Relaxed structures from a DFT study of the reaction HCOOH* → CHOH* + O* on Mo(110) precovered with 7.1 F per nm²

They can include metastable forms and reference structures, such as a clean host or a free molecule. Learned potentials proposed many of the starting structures, and made any amorphous part.

A slab (F8Mo64), relaxed in rev-vdW-DF2 with the first 32 atoms held:
72
Lattice="10.9074 0 0 -3.6358 10.2836 0 0 0 22.5" pbc="T T F"
Mo 0 0 6
Mo 2.727 0 6
Mo 5.454 0 6
Mo 8.181 0 6
Mo -0.909 2.571 6
Mo 1.818 2.571 6
Mo 4.545 2.571 6
Mo 7.272 2.571 6
Mo -1.818 5.142 6
Mo 0.909 5.142 6
Mo 3.636 5.142 6
Mo 6.363 5.142 6
Mo -2.727 7.713 6
Mo 0 7.713 6
Mo 2.727 7.713 6
Mo 5.454 7.713 6
Mo 0.909 1.285 8.226
Mo 3.636 1.285 8.226
Mo 6.363 1.285 8.226
Mo 9.089 1.285 8.226
Mo 0 3.856 8.226
Mo 2.727 3.856 8.226
Mo 5.454 3.856 8.226
Mo 8.181 3.856 8.226
Mo -0.909 6.427 8.226
Mo 1.818 6.427 8.226
Mo 4.545 6.427 8.226
Mo 7.272 6.427 8.226
Mo -1.818 8.998 8.226
Mo 0.909 8.998 8.226
Mo 3.636 8.998 8.226
Mo 6.363 8.998 8.226
Mo 8.185 0.003 10.441
Mo 0.003 7.707 10.442
Mo 5.448 7.702 10.447
Mo 2.727 0.016 10.488
Mo 5.46 0.01 10.471
Mo -0.886 2.556 10.467
Mo 1.827 2.568 10.504
Mo 4.56 2.565 10.47
Mo 7.264 2.577 10.468
Mo 0.902 5.141 10.484
Mo 3.624 5.147 10.476
Mo 6.369 5.139 10.463
Mo 9.085 5.148 10.467
Mo -2.712 7.706 10.454
Mo 2.737 7.703 10.47
Mo -3.622 10.28 10.472
Mo 8.969 1.297 12.599
Mo 8.23 3.697 12.65
Mo -0.153 3.846 12.625
Mo 7.235 6.613 12.645
Mo 0.967 8.87 12.562
Mo -1.693 9.032 12.568
Mo 3.583 8.982 12.636
Mo 6.456 9.009 12.568
Mo 6.413 1.087 12.656
Mo 0.978 1.32 12.716
Mo 3.614 1.412 12.718
Mo 2.913 3.847 12.668
Mo 5.401 4.006 12.651
Mo -0.877 6.345 12.681
Mo 1.64 6.408 12.674
Mo 4.728 6.441 12.662
F 10.165 0.342 14.072
F 2.172 0.296 14.181
F 0.651 2.789 14.24
F 6.809 3.822 14.213
F 2.321 5.178 14.223
F 8.598 6.389 14.246
F 4.035 7.649 14.239
F 5.05 1.232 14.26
